Relaxed crystal structures

VWRh6B2 (Fm-3m), relaxed in r2SCAN:
{"group": "Fm-3m", "cell": {"a": 8.085}, "sites": [["V", "4a", 0, 0, 0], ["Rh", "24d", 0, 0.25, 0.25], ["W", "4b", 0.5, 0.5, 0.5], ["B", "8c", 0.25, 0.25, 0.25]]}

TaVW2B6 (Amm2), relaxed in r2SCAN:
{"group": "Amm2", "cell": {"a": 3.062, "b": 3.178, "c": 19}, "sites": [["V", "2a", 0, 0, 0.43], ["Ta", "2b", 0.5, 0, 0.5702], ["W", "2a", 0, 0, 0.7049], ["W", "2b", 0.5, 0, 0.3005], ["B", "2a", 0, 0, 0.0212], ["B", "2b", 0.5, 0, 0.9761], ["B", "2a", 0, 0, 0.1174], ["B", "2b", 0.5, 0, 0.8861], ["B", "2b", 0.5, 0, 0.1694], ["B", "2a", 0, 0, 0.836]]}

VW2CrB6 (Amm2), relaxed in r2SCAN:
{"group": "Amm2", "cell": {"a": 3.03, "b": 3.104, "c": 18.845}, "sites": [["V", "2a", 0, 0, 0.43], ["Cr", "2b", 0.5, 0, 0.5686], ["W", "2a", 0, 0, 0.7023], ["W", "2b", 0.5, 0, 0.2974], ["B", "2a", 0, 0, 0.0221], ["B", "2b", 0.5, 0, 0.9779], ["B", "2a", 0, 0, 0.1124], ["B", "2b", 0.5, 0, 0.8867], ["B", "2b", 0.5, 0, 0.1627], ["B", "2a", 0, 0, 0.8366]]}

VW2CrB6 (Amm2), no spin, relaxed in r2SCAN:
{"group": "Amm2", "cell": {"a": 3.017, "b": 3.085, "c": 18.821}, "sites": [["V", "2a", 0, 0, 0.43], ["Cr", "2b", 0.5, 0, 0.5679], ["W", "2a", 0, 0, 0.6995], ["W", "2b", 0.5, 0, 0.2962], ["B", "2a", 0, 0, 0.0211], ["B", "2b", 0.5, 0, 0.9774], ["B", "2a", 0, 0, 0.111], ["B", "2b", 0.5, 0, 0.8859], ["B", "2b", 0.5, 0, 0.1613], ["B", "2a", 0, 0, 0.8354]]}

VW2MoB6 (Amm2), relaxed in r2SCAN:
{"group": "Amm2", "cell": {"a": 3.052, "b": 3.147, "c": 18.977}, "sites": [["V", "2a", 0, 0, 0.43], ["Mo", "2b", 0.5, 0, 0.5697], ["W", "2a", 0, 0, 0.7026], ["W", "2b", 0.5, 0, 0.2995], ["B", "2a", 0, 0, 0.0213], ["B", "2b", 0.5, 0, 0.9766], ["B", "2a", 0, 0, 0.1161], ["B", "2b", 0.5, 0, 0.8863], ["B", "2b", 0.5, 0, 0.1693], ["B", "2a", 0, 0, 0.836]]}

Ta2VWN6 (Pmm2), relaxed in r2SCAN:
{"group": "Pmm2", "cell": {"a": 2.919, "b": 2.917, "c": 11.4}, "sites": [["V", "1c", 0.5, 0, 0.122], ["Ta", "1b", 0, 0.5, 0.3746], ["W", "1c", 0.5, 0, 0.6248], ["Ta", "1b", 0, 0.5, 0.8834], ["N", "1b", 0, 0.5, 0.0715], ["N", "1d", 0.5, 0.5, 0.247], ["N", "1c", 0.5, 0, 0.4321], ["N", "1b", 0, 0.5, 0.5699], ["N", "1d", 0.5, 0.5, 0.7502], ["N", "1c", 0.5, 0, 0.9325]]}

VW6BC2 (Cmc21), relaxed in r2SCAN:
{"group": "Cmc2_1", "cell": {"a": 7.487, "b": 13.169, "c": 4.963}, "sites": [["V", "4a", 0, 0.3356, 0.07], ["W", "4a", 0, 0.1265, 0.2639], ["W", "8b", 0.1859, 0.9394, 0.2334], ["W", "4a", 0, 0.5442, 0.0526], ["W", "8b", 0.8116, 0.7205, 0.0525], ["B", "4a", 0, 0.8074, 0.3428], ["C", "8b", 0.2114, 0.5918, 0.3446]]}

TaVW2B6 (I41md), relaxed in r2SCAN:
{"group": "I4_1md", "cell": {"a": 3.115, "c": 38.088}, "sites": [["V", "4a", 0, 0, 0.715], ["Ta", "4a", 0, 0, 0.5353], ["W", "4a", 0, 0, 0.8525], ["W", "4a", 0, 0, 0.4002], ["B", "4a", 0, 0, 0.0105], ["B", "4a", 0, 0, 0.2381], ["B", "4a", 0, 0, 0.0587], ["B", "4a", 0, 0, 0.1932], ["B", "4a", 0, 0, 0.3346], ["B", "4a", 0, 0, 0.9183]]}
